Relaxed structures from a DFT study of Ta on Ru's site at the coherent twin boundary on (10-11) in Ru (P63/mmc)

They can include metastable forms and reference structures, such as a clean host or a free molecule. Learned potentials proposed many of the starting structures, and made any amorphous part.

A guest at one site (Ru251Ta), relaxed in r2SCAN:
252
Lattice="0 -9.7272 0 9.465 4.8636 0 0 0 37.0777" pbc="T T T"
Ru 0.005 -4.657 0.806
Ru 5.403 -4.657 0.806
Ru 8.109 -4.653 0.8
Ru 2.704 -4.611 0.798
Ru 1.333 0.192 0.8
Ru 4.075 0.192 0.8
Ru 6.764 0.211 0.8
Ta 2.704 -7.264 1.146
Ru 6.752 -2.407 1.146
Ru 9.434 -2.399 1.136
Ru 5.439 2.465 1.136
Ru 8.122 2.456 1.146
Ru 1.339 -2.405 1.152
Ru 4.07 -2.405 1.152
Ru 2.704 -0.903 2.85
Ru 1.334 -5.754 2.879
Ru 4.074 -5.754 2.879
Ru 6.765 -5.766 2.857
Ru 0.002 -0.913 2.858
Ru 5.406 -0.913 2.858
Ru 8.109 -0.902 2.857
Ru 1.344 -8.405 3.23
Ru 2.704 -3.54 3.197
Ru 5.412 -3.516 3.204
Ru 8.117 -3.526 3.201
Ru 4.064 1.322 3.23
Ru 6.757 1.338 3.201
Ru 9.461 1.347 3.204
Ru 0 -6.903 4.931
Ru 2.704 -6.906 4.921
Ru 5.408 -6.903 4.931
Ru 1.352 -2.041 4.927
Ru 4.057 -2.041 4.927
Ru 6.768 -2.041 4.929
Ru 8.106 2.823 4.929
Ru 2.704 0.199 5.242
Ru 1.356 -4.651 5.261
Ru 4.053 -4.651 5.261
Ru 6.758 -4.658 5.25
Ru 9.457 -4.661 5.25
Ru 5.417 0.202 5.25
Ru 8.116 0.206 5.25
Ru 1.352 -8.032 6.947
Ru -0.001 -3.167 6.948
Ru 2.704 -3.169 6.946
Ru 5.409 -3.167 6.948
Ru 4.057 1.695 6.947
Ru 8.108 -3.168 6.95
Ru 6.765 1.695 6.95
Ru 2.704 -5.75 7.336
Ru 5.41 -5.746 7.34
Ru 1.352 -0.882 7.342
Ru 4.057 -0.882 7.342
Ru 6.759 -0.88 7.335
Ru 9.463 -0.882 7.34
Ru 8.115 3.984 7.335
Ru 0.001 -9.181 9.225
Ru 1.353 -6.942 9.224
Ru 4.056 -6.942 9.224
Ru 1.352 -4.318 9.223
Ru 4.056 -4.318 9.223
Ru 6.762 -4.317 9.223
Ru 2.704 -2.077 9.223
Ru 5.41 -2.077 9.223
Ru 8.113 -2.078 9.225
Ru 2.704 0.545 9.223
Ru 5.408 0.547 9.225
Ru 8.112 0.547 9.223
Ru 6.761 2.786 9.225
Ru 9.464 2.786 9.223
Ru 0 -5.748 11.109
Ru 2.704 -5.747 11.108
Ru 5.408 -5.748 11.109
Ru 1.352 -0.884 11.11
Ru 4.056 -0.884 11.11
Ru 6.761 -0.884 11.109
Ru 8.112 3.98 11.109
Ru 1.352 -8.034 11.5
Ru 0 -3.17 11.498
Ru 2.704 -3.169 11.499
Ru 5.408 -3.17 11.498
Ru 8.113 -3.17 11.499
Ru 4.057 1.694 11.5
Ru 6.76 1.694 11.499
Ru 0 -9.524 13.197
Ru 1.352 -4.66 13.197
Ru 4.056 -4.66 13.197
Ru 6.761 -4.66 13.197
Ru 2.704 0.204 13.197
Ru 5.408 0.203 13.197
Ru 8.113 0.204 13.197
Ru 0 -6.907 13.518
Ru 2.704 -6.906 13.518
Ru 5.408 -6.907 13.518
Ru 1.352 -2.043 13.518
Ru 4.056 -2.043 13.518
Ru 6.761 -2.043 13.518
Ru 8.113 2.821 13.518
Ru 1.352 -8.393 15.238
Ru 0 -3.529 15.238
Ru 2.704 -3.529 15.237
Ru 5.409 -3.529 15.238
Ru 8.113 -3.529 15.237
Ru 4.056 1.335 15.238
Ru 6.761 1.335 15.237
Ru 1.352 -5.771 15.584
Ru 4.057 -5.771 15.584
Ru 6.761 -5.771 15.584
Ru 0 -0.908 15.584
Ru 2.704 -0.908 15.583
Ru 5.409 -0.908 15.584
Ru 8.113 -0.907 15.584
Ru 0 -7.266 17.29
Ru 2.704 -7.266 17.29
Ru 1.352 -2.403 17.29
Ru 4.056 -2.403 17.29
Ru 6.761 -2.403 17.29
Ru 5.408 2.461 17.29
Ru 8.113 2.461 17.29
Ru 0 -4.647 17.631
Ru 2.704 -4.647 17.631
Ru 5.409 -4.647 17.631
Ru 8.113 -4.647 17.631
Ru 1.352 0.216 17.631
Ru 4.056 0.216 17.631
Ru 6.761 0.216 17.631
Ru 1.352 -6.138 19.343
Ru 4.057 -6.138 19.343
Ru 6.761 -6.138 19.343
Ru 0 -1.274 19.343
Ru 2.704 -1.274 19.343
Ru 5.408 -1.274 19.343
Ru 8.113 -1.274 19.343
Ru 0 -8.382 19.684
Ru 1.352 -3.519 19.684
Ru 4.056 -3.519 19.684
Ru 6.761 -3.519 19.684
Ru 2.704 1.345 19.684
Ru 5.409 1.345 19.684
Ru 8.113 1.345 19.684
Ru 0 -5.014 21.39
Ru 2.704 -5.013 21.39
Ru 5.409 -5.014 21.39
Ru 8.113 -5.014 21.39
Ru 1.352 -0.15 21.39
Ru 4.056 -0.15 21.39
Ru 6.761 -0.15 21.39
Ru 1.352 -7.256 21.736
Ru 4.056 -7.256 21.736
Ru 0 -2.392 21.736
Ru 2.704 -2.392 21.736
Ru 5.409 -2.392 21.736
Ru 8.113 -2.392 21.736
Ru 6.761 2.471 21.736
Ru 0 -8.742 23.456
Ru 1.352 -3.879 23.456
Ru 4.056 -3.879 23.456
Ru 6.761 -3.878 23.456
Ru 2.704 0.985 23.456
Ru 5.409 0.985 23.456
Ru 8.113 0.985 23.456
Ru 0 -6.125 23.776
Ru 2.704 -6.125 23.776
Ru 5.409 -6.125 23.776
Ru 1.352 -1.261 23.777
Ru 4.056 -1.261 23.777
Ru 6.761 -1.261 23.776
Ru 8.113 3.603 23.776
Ru 1.352 -7.615 25.475
Ru 4.057 -7.615 25.475
Ru 0 -2.752 25.475
Ru 2.704 -2.751 25.475
Ru 5.409 -2.752 25.475
Ru 8.113 -2.751 25.474
Ru 6.761 2.112 25.474
Ru 1.353 -5.037 25.865
Ru 4.056 -5.037 25.865
Ru 6.761 -5.037 25.865
Ru 0 -0.174 25.865
Ru 2.704 -0.173 25.865
Ru 5.409 -0.174 25.865
Ru 8.113 -0.174 25.865
Ru 2.704 -6.467 27.748
Ru 2.704 -3.844 27.749
Ru 8.112 -3.844 27.749
Ru 6.761 -1.604 27.749
Ru 6.761 1.02 27.749
Ru 8.113 3.26 27.749
Ru 1.352 -8.707 27.75
Ru 5.41 -6.468 27.752
Ru 0 -3.844 27.75
Ru 5.408 -3.844 27.75
Ru 1.353 -1.604 27.75
Ru 4.056 -1.604 27.75
Ru 9.464 -1.604 27.752
Ru 4.056 1.02 27.75
Ru 1.353 -5.039 29.635
Ru 4.056 -5.039 29.635
Ru 6.761 -5.038 29.636
Ru 0 -0.173 29.637
Ru 2.704 -0.174 29.635
Ru 5.409 -0.173 29.637
Ru 8.112 -0.174 29.636
Ru 1.353 -7.617 30.027
Ru 4.056 -7.617 30.027
Ru 0 -2.753 30.027
Ru 2.704 -2.753 30.024
Ru 5.409 -2.753 30.027
Ru 8.114 -2.751 30.023
Ru 6.76 2.113 30.023
Ru 0 -6.126 31.721
Ru 2.704 -6.127 31.727
Ru 5.409 -6.126 31.721
Ru 1.352 -1.263 31.721
Ru 4.056 -1.263 31.721
Ru 6.763 -1.264 31.725
Ru 8.111 3.599 31.725
Ru 1.35 -3.878 32.043
Ru 4.058 -3.878 32.043
Ru 6.758 -3.88 32.048
Ru 9.462 -3.88 32.044
Ru 2.704 0.983 32.044
Ru 5.411 0.984 32.044
Ru 8.116 0.983 32.048
Ru 1.35 -7.26 33.762
Ru 4.059 -7.26 33.762
Ru 0 -2.391 33.765
Ru 2.704 -2.394 33.77
Ru 5.409 -2.391 33.765
Ru 8.112 -2.392 33.766
Ru 6.761 2.472 33.766
Ru 2.704 -5.011 34.12
Ru 5.41 -5.01 34.106
Ru 8.117 -5.013 34.112
Ru 1.343 -0.162 34.107
Ru 4.066 -0.162 34.107
Ru 6.757 -0.149 34.112
Ru 9.464 -0.147 34.106
Ru 0.005 -8.384 35.826
Ru 1.349 -3.515 35.824
Ru 4.059 -3.515 35.824
Ru 6.762 -3.524 35.821
Ru 2.704 1.331 35.792
Ru 5.404 1.343 35.826
Ru 8.111 1.34 35.821
Ru 1.329 -6.13 36.146
Ru 4.079 -6.13 36.146
Ru 5.413 -1.279 36.15
Ru 9.461 3.584 36.15
Ru 6.757 -6.142 36.163
Ru 2.704 -1.262 36.173
Ru 8.117 -1.278 36.163

A guest at one site (Ru251Ta), relaxed in r2SCAN:
252
Lattice="0 -9.7272 0 9.465 4.8636 0 0 0 37.0777" pbc="T T T"
Ru 8.083 -4.651 0.813
Ru 2.718 -4.645 0.798
Ru 5.399 -4.642 0.803
Ta 1.352 0.216 0.804
Ru 4.087 0.212 0.813
Ru 6.77 0.222 0.803
Ru 9.452 0.219 0.798
Ru 4.051 -2.393 1.143
Ru 6.758 -2.397 1.149
Ru 5.411 2.467 1.149
Ru 8.119 2.471 1.143
Ru 2.723 -7.241 1.151
Ru 1.352 -2.438 1.151
Ru 9.446 -2.378 1.151
Ru 1.352 -5.783 2.846
Ru 4.06 -5.766 2.871
Ru 6.764 -5.767 2.857
Ru 2.728 -0.916 2.876
Ru 5.405 -0.903 2.857
Ru 8.109 -0.902 2.871
Ru 9.441 3.947 2.876
Ru 1.352 -8.379 3.233
Ru 2.707 -3.533 3.202
Ru 5.41 -3.524 3.204
Ru 8.118 -3.528 3.2
Ru 4.052 1.336 3.2
Ru 6.759 1.339 3.204
Ru 9.462 1.331 3.202
Ru 2.714 -6.895 4.933
Ru 5.404 -6.906 4.927
Ru 1.352 -2.046 4.92
Ru 4.057 -2.046 4.933
Ru 6.765 -2.043 4.927
Ru 9.455 -2.032 4.933
Ru 8.112 2.818 4.933
Ru 1.352 -4.659 5.244
Ru 4.057 -4.661 5.249
Ru 6.76 -4.66 5.247
Ru 5.409 0.204 5.247
Ru 8.113 0.202 5.249
Ru 9.463 -4.655 5.252
Ru 2.707 0.208 5.252
Ru 1.352 -8.029 6.947
Ru 2.706 -3.17 6.95
Ru 5.407 -3.166 6.943
Ru 8.11 -3.169 6.949
Ru 4.059 1.695 6.949
Ru 6.763 1.697 6.943
Ru 9.464 1.694 6.95
Ru 0 -5.745 7.341
Ru 2.704 -5.745 7.341
Ru 5.41 -5.743 7.337
Ru 1.352 -0.881 7.335
Ru 4.057 -0.884 7.34
Ru 6.759 -0.88 7.337
Ru 8.112 3.98 7.34
Ru 0 -9.18 9.222
Ru 1.352 -6.941 9.223
Ru 4.057 -6.94 9.223
Ru 1.352 -4.316 9.227
Ru 4.056 -4.316 9.222
Ru 6.762 -4.319 9.227
Ru 0.001 -2.076 9.224
Ru 2.703 -2.076 9.224
Ru 5.41 -2.078 9.222
Ru 8.112 -2.077 9.223
Ru 2.704 0.547 9.222
Ru 5.407 0.545 9.227
Ru 8.113 0.547 9.222
Ru 6.759 2.786 9.222
Ru 0 -5.747 11.109
Ru 2.705 -5.747 11.109
Ru 5.409 -5.748 11.11
Ru 1.352 -0.884 11.109
Ru 4.056 -0.883 11.108
Ru 6.76 -0.885 11.11
Ru 8.113 3.98 11.108
Ru 1.352 -8.033 11.499
Ru 0 -3.169 11.499
Ru 2.704 -3.169 11.499
Ru 5.408 -3.17 11.499
Ru 8.113 -3.169 11.499
Ru 4.056 1.694 11.499
Ru 6.761 1.693 11.499
Ru 0 -9.523 13.197
Ru 1.352 -4.659 13.197
Ru 4.056 -4.66 13.197
Ru 6.761 -4.66 13.197
Ru 2.705 0.204 13.197
Ru 5.409 0.204 13.197
Ru 8.113 0.204 13.197
Ru 0 -6.906 13.518
Ru 2.704 -6.906 13.518
Ru 5.409 -6.906 13.518
Ru 1.352 -2.042 13.517
Ru 4.057 -2.042 13.518
Ru 6.761 -2.042 13.518
Ru 8.113 2.821 13.518
Ru 1.352 -8.393 15.237
Ru 0 -3.529 15.237
Ru 2.704 -3.529 15.237
Ru 5.408 -3.529 15.237
Ru 8.113 -3.529 15.237
Ru 4.056 1.335 15.237
Ru 6.761 1.335 15.237
Ru 1.352 -5.771 15.584
Ru 4.056 -5.771 15.584
Ru 6.761 -5.771 15.584
Ru 0 -0.907 15.584
Ru 2.704 -0.907 15.584
Ru 5.409 -0.907 15.584
Ru 8.113 -0.907 15.584
Ru 0 -7.266 17.29
Ru 2.704 -7.266 17.29
Ru 1.352 -2.403 17.29
Ru 4.057 -2.402 17.289
Ru 6.761 -2.403 17.29
Ru 5.409 2.461 17.29
Ru 8.113 2.461 17.289
Ru 0 -4.647 17.631
Ru 2.704 -4.647 17.631
Ru 5.409 -4.647 17.631
Ru 8.113 -4.647 17.631
Ru 1.352 0.216 17.631
Ru 4.056 0.217 17.631
Ru 6.761 0.217 17.631
Ru 1.352 -6.138 19.343
Ru 4.056 -6.138 19.343
Ru 6.761 -6.138 19.343
Ru 0 -1.274 19.343
Ru 2.704 -1.274 19.343
Ru 5.408 -1.274 19.343
Ru 8.113 -1.274 19.343
Ru 0 -8.382 19.684
Ru 1.352 -3.519 19.684
Ru 4.056 -3.519 19.684
Ru 6.761 -3.518 19.684
Ru 2.704 1.345 19.684
Ru 5.409 1.345 19.684
Ru 8.113 1.345 19.684
Ru 0 -5.014 21.39
Ru 2.704 -5.014 21.39
Ru 5.409 -5.014 21.39
Ru 8.113 -5.014 21.39
Ru 1.352 -0.15 21.39
Ru 4.056 -0.15 21.39
Ru 6.761 -0.15 21.39
Ru 1.352 -7.256 21.736
Ru 4.056 -7.256 21.736
Ru 0 -2.392 21.736
Ru 2.704 -2.392 21.736
Ru 5.409 -2.392 21.736
Ru 8.113 -2.392 21.736
Ru 6.761 2.471 21.736
Ru 0 -8.742 23.456
Ru 1.352 -3.879 23.456
Ru 4.056 -3.878 23.456
Ru 6.761 -3.879 23.456
Ru 2.704 0.985 23.456
Ru 5.409 0.985 23.456
Ru 8.113 0.985 23.456
Ru 0 -6.125 23.777
Ru 2.704 -6.125 23.777
Ru 5.409 -6.125 23.776
Ru 1.352 -1.261 23.776
Ru 4.056 -1.261 23.776
Ru 6.761 -1.261 23.776
Ru 8.113 3.602 23.776
Ru 1.352 -7.615 25.475
Ru 4.057 -7.616 25.475
Ru 0 -2.752 25.475
Ru 2.704 -2.752 25.475
Ru 5.408 -2.752 25.475
Ru 8.113 -2.752 25.475
Ru 6.761 2.112 25.475
Ru 1.352 -5.037 25.865
Ru 4.056 -5.037 25.864
Ru 6.76 -5.038 25.864
Ru 0 -0.174 25.865
Ru 2.704 -0.174 25.865
Ru 5.409 -0.174 25.864
Ru 8.113 -0.174 25.864
Ru 5.409 -6.467 27.75
Ru 5.408 -3.844 27.75
Ru 4.055 -1.604 27.749
Ru 6.76 -1.604 27.75
Ru 6.761 1.02 27.75
Ru 8.114 3.259 27.749
Ru 1.352 -8.708 27.75
Ru -0.001 -6.468 27.75
Ru 2.705 -6.468 27.75
Ru 0 -3.844 27.75
Ru 2.704 -3.844 27.75
Ru 8.113 -3.844 27.75
Ru 1.352 -1.604 27.751
Ru 4.057 1.019 27.75
Ru 1.352 -5.04 29.635
Ru 4.056 -5.039 29.637
Ru 6.762 -5.038 29.634
Ru 0 -0.175 29.636
Ru 2.704 -0.175 29.636
Ru 5.407 -0.174 29.634
Ru 8.113 -0.175 29.637
Ru 1.352 -7.616 30.027
Ru 4.055 -7.618 30.026
Ru 0 -2.752 30.026
Ru 2.704 -2.752 30.026
Ru 5.41 -2.754 30.025
Ru 8.114 -2.755 30.026
Ru 6.759 2.11 30.025
Ru 0 -6.126 31.72
Ru 2.704 -6.126 31.72
Ru 5.407 -6.13 31.726
Ru 1.352 -1.263 31.726
Ru 4.058 -1.264 31.723
Ru 6.763 -1.266 31.726
Ru 8.111 3.599 31.723
Ru 0 -8.744 32.046
Ru 1.352 -3.88 32.045
Ru 4.057 -3.882 32.044
Ru 6.757 -3.882 32.043
Ru 2.704 0.983 32.046
Ru 5.412 0.982 32.043
Ru 8.112 0.981 32.044
Ru 1.352 -7.253 33.773
Ru 4.063 -7.256 33.764
Ru 0.004 -2.401 33.753
Ru 2.701 -2.401 33.753
Ru 5.406 -2.396 33.764
Ru 8.106 -2.393 33.764
Ru 6.764 2.468 33.764
Ru 0 -5.016 34.113
Ru 2.705 -5.016 34.113
Ru 5.415 -5.017 34.11
Ru 8.113 -5.018 34.109
Ru 1.352 -0.153 34.118
Ru 4.056 -0.155 34.109
Ru 6.754 -0.153 34.11
Ru 1.352 -3.51 35.83
Ru 4.06 -3.531 35.822
Ru 6.765 -3.522 35.825
Ru 9.456 -3.506 35.795
Ru 5.404 1.342 35.825
Ru 8.109 1.332 35.822
Ru 2.713 1.357 35.795
Ru 2.722 -1.294 36.142
Ru 9.447 3.57 36.142
Ru 1.352 -6.142 36.171
Ru 4.054 -6.132 36.163
Ru 6.756 -6.144 36.164
Ru 5.413 -1.28 36.164
Ru 8.115 -1.269 36.163
